Relaxed crystal structures

Li2CoCrO4 (Imma), relaxed in r2SCAN+U:
{"group": "Imma", "cell": {"a": 5.717, "b": 5.741, "c": 8.112}, "sites": [["Li", "4a", 0, 0, 0], ["Li", "4c", 0.25, 0.25, 0.25], ["Co", "4d", 0.25, 0.25, 0.75], ["Cr", "4b", 0, 0, 0.5], ["O", "8h", 0, 0.022, 0.7438], ["O", "8i", 0.2388, 0.25, 0.5108]]}

Na2NiCoO4 (P2/m), relaxed in r2SCAN+U:
{"group": "P2/m", "cell": {"a": 5.134, "b": 2.87, "c": 5.509, "beta": 109.3}, "sites": [["Ni", "1a", 0, 0, 0], ["Co", "1e", 0.5, 0.5, 0], ["Na", "1f", 0, 0.5, 0.5], ["Na", "1g", 0.5, 0, 0.5], ["O", "2m", 0.7177, 0, 0.2035], ["O", "2n", 0.2332, 0.5, 0.1826]]}

Na2CoRuO4 (P2/m), relaxed in r2SCAN+U:
{"group": "P2/m", "cell": {"a": 5.328, "b": 3.109, "c": 5.528, "beta": 109.34}, "sites": [["Ru", "1a", 0, 0, 0], ["Co", "1e", 0.5, 0.5, 0], ["Na", "1f", 0, 0.5, 0.5], ["Na", "1g", 0.5, 0, 0.5], ["O", "2m", 0.7506, 0, 0.1957], ["O", "2n", 0.2219, 0.5, 0.208]]}

Na2CoTcO4 (P2/m), relaxed in r2SCAN+U:
{"group": "P2/m", "cell": {"a": 5.425, "b": 3.025, "c": 5.623, "beta": 109.08}, "sites": [["Tc", "1a", 0, 0, 0], ["Co", "1e", 0.5, 0.5, 0], ["Na", "1f", 0, 0.5, 0.5], ["Na", "1g", 0.5, 0, 0.5], ["O", "2m", 0.7482, 0, 0.1985], ["O", "2n", 0.222, 0.5, 0.2137]]}

Li2CoTcO4 (C2), relaxed in r2SCAN+U:
{"group": "C2", "cell": {"a": 10.693, "b": 5.691, "c": 5.257, "beta": 111.74}, "sites": [["Li", "2a", 0, 0, 0], ["Li", "2a", 0, 0.4943, 0], ["Li", "4c", 0.2395, 0.7508, 0.0116], ["Co", "4c", 0.2447, 0.9962, 0.501], ["Tc", "2b", 0, 0.2716, 0.5], ["Tc", "2b", 0, 0.7218, 0.5], ["O", "4c", 0.1113, 0.9958, 0.729], ["O", "4c", 0.1169, 0.2529, 0.2803], ["O", "4c", 0.1171, 0.7408, 0.2727], ["O", "4c", 0.131, 0.4969, 0.7647]]}

Li2CoMnO4 (P2/m), relaxed in r2SCAN+U:
{"group": "P2/m", "cell": {"a": 5.197, "b": 2.866, "c": 5.06, "beta": 111.43}, "sites": [["Mn", "1a", 0, 0, 0], ["Co", "1e", 0.5, 0.5, 0], ["Li", "1f", 0, 0.5, 0.5], ["Li", "1g", 0.5, 0, 0.5], ["O", "2m", 0.7699, 0, 0.2184], ["O", "2n", 0.2211, 0.5, 0.2313]]}

Li2CoTcO4 (P-1), relaxed in r2SCAN+U:
{"group": "P-1", "cell": {"a": 5.027, "b": 6.036, "c": 5.16, "alpha": 89.98, "beta": 108.5, "gamma": 92.65}, "sites": [["Tc", "2i", 0.2231, 0.1133, 0.0006], ["Co", "2i", 0.2546, 0.6144, -0.0006], ["Li", "2i", 0.2548, 0.3781, 0.5057], ["Li", "2i", 0.2638, 0.8577, 0.512], ["O", "2i", -0.0013, 0.1324, 0.2573], ["O", "2i", 0.4966, 0.8865, 0.2213], ["O", "2i", 0.4781, 0.3585, 0.234], ["O", "2i", 0.9891, 0.6479, 0.2328]]}

Li2CoTcO4 (Cm), relaxed in r2SCAN+U:
{"group": "Cm", "cell": {"a": 10.478, "b": 5.951, "c": 5.669, "beta": 122.68}, "sites": [["Li", "2a", 0, 0, 0], ["Li", "2a", 0.0428, 0, 0.5529], ["Li", "4b", 0.2673, 0.2564, 0.0178], ["Co", "4b", 0.2797, 0.2446, 0.5252], ["Tc", "2a", 0.5257, 0, 0.0473], ["Tc", "2a", 0.5281, 0, 0.4967], ["O", "2a", 0.2966, 0, 0.7967], ["O", "2a", 0.3043, 0, 0.2995], ["O", "2a", 0.7518, 0, 0.2583], ["O", "2a", 0.7591, 0, 0.7486], ["O", "4b", 0.0269, 0.2372, 0.2736], ["O", "4b", 0.0272, 0.2716, 0.7729]]}
